Relaxed crystal structures

BeSnP2 (I-42d), relaxed in r2SCAN+rVV10:
{"group": "I-42d", "cell": {"a": 5.395, "c": 10.851}, "sites": [["Be", "4a", 0, 0, 0], ["Sn", "4b", 0, 0, 0.5], ["P", "8d", 0.1984, 0.25, 0.125]]}

SrSnN2 (R-3m), relaxed in r2SCAN+rVV10:
{"group": "R-3m", "cell": {"a": 3.388, "c": 17.303}, "sites": [["Sr", "3a", 0, 0, 0], ["Sn", "3b", 0, 0, 0.5], ["N", "6c", 0, 0, 0.2348]]}

MgSnN2 (P-4m2), relaxed in r2SCAN+rVV10:
{"group": "P-4m2", "cell": {"a": 3.371, "c": 4.849}, "sites": [["Mg", "1a", 0, 0, 0], ["Sn", "1c", 0.5, 0.5, 0.5], ["N", "2g", 0, 0.5, 0.2497]]}

BaSnN2 (P212121), relaxed in r2SCAN+rVV10:
{"group": "P2_12_12_1", "cell": {"a": 6.091, "b": 6.11, "c": 7.829}, "sites": [["Ba", "4a", 0.0391, 0.2533, 0.3749], ["Sn", "4a", 0.0069, 0.2681, 0.8751], ["N", "4a", 0.1617, 0.041, 0.7199], ["N", "4a", 0.2376, 0.4097, 0.035]]}

CaSnN2 (I-42d), relaxed in r2SCAN+rVV10:
{"group": "I-42d", "cell": {"a": 5.664, "c": 7.745}, "sites": [["Sn", "4a", 0, 0, 0], ["Ca", "4b", 0, 0, 0.5], ["N", "8d", 0.2046, 0.25, 0.125]]}

CaSnN2 (Fdd2), relaxed in r2SCAN+rVV10:
{"group": "Fdd2", "cell": {"a": 7.329, "b": 8.694, "c": 7.315}, "sites": [["Sn", "8a", 0, 0, 0.98], ["Ca", "8a", 0, 0, 0.4509], ["N", "16b", 0.2288, 0.0219, 0.152]]}

MgSnP2 (P-4m2), relaxed in r2SCAN+rVV10:
{"group": "P-4m2", "cell": {"a": 4.067, "c": 5.96}, "sites": [["Mg", "1a", 0, 0, 0], ["Sn", "1c", 0.5, 0.5, 0.5], ["P", "2g", 0, 0.5, 0.248]]}

CaSnN2 (Pna21), relaxed in r2SCAN+rVV10:
{"group": "Pna2_1", "cell": {"a": 6.063, "b": 7.755, "c": 5.554}, "sites": [["Ca", "4a", 0.08, 0.623, 0.988], ["Sn", "4a", 0.0692, 0.1271, 0.0059], ["N", "4a", 0.0477, 0.1033, 0.3773], ["N", "4a", 0.0972, 0.6468, 0.4211]]}

CaPbN2 (R-3m), relaxed in r2SCAN+rVV10:
{"group": "R-3m", "cell": {"a": 3.437, "c": 16.687}, "sites": [["Ca", "3a", 0, 0, 0], ["Pb", "3b", 0, 0, 0.5], ["N", "6c", 0, 0, 0.2445]]}

BeSnP2 (Pna21), relaxed in r2SCAN+rVV10:
{"group": "Pna2_1", "cell": {"a": 6.596, "b": 7.596, "c": 6.297}, "sites": [["Sn", "4a", 0.0881, 0.6237, 0], ["Be", "4a", 0.0805, 0.1254, -0.0014], ["P", "4a", 0.0625, 0.1005, 0.3464], ["P", "4a", 0.1035, 0.6501, 0.3989]]}

BeSnP2 (P-4m2), relaxed in r2SCAN+rVV10:
{"group": "P-4m2", "cell": {"a": 3.851, "c": 5.373}, "sites": [["Be", "1a", 0, 0, 0], ["Sn", "1c", 0.5, 0.5, 0.5], ["P", "2g", 0, 0.5, 0.2043]]}
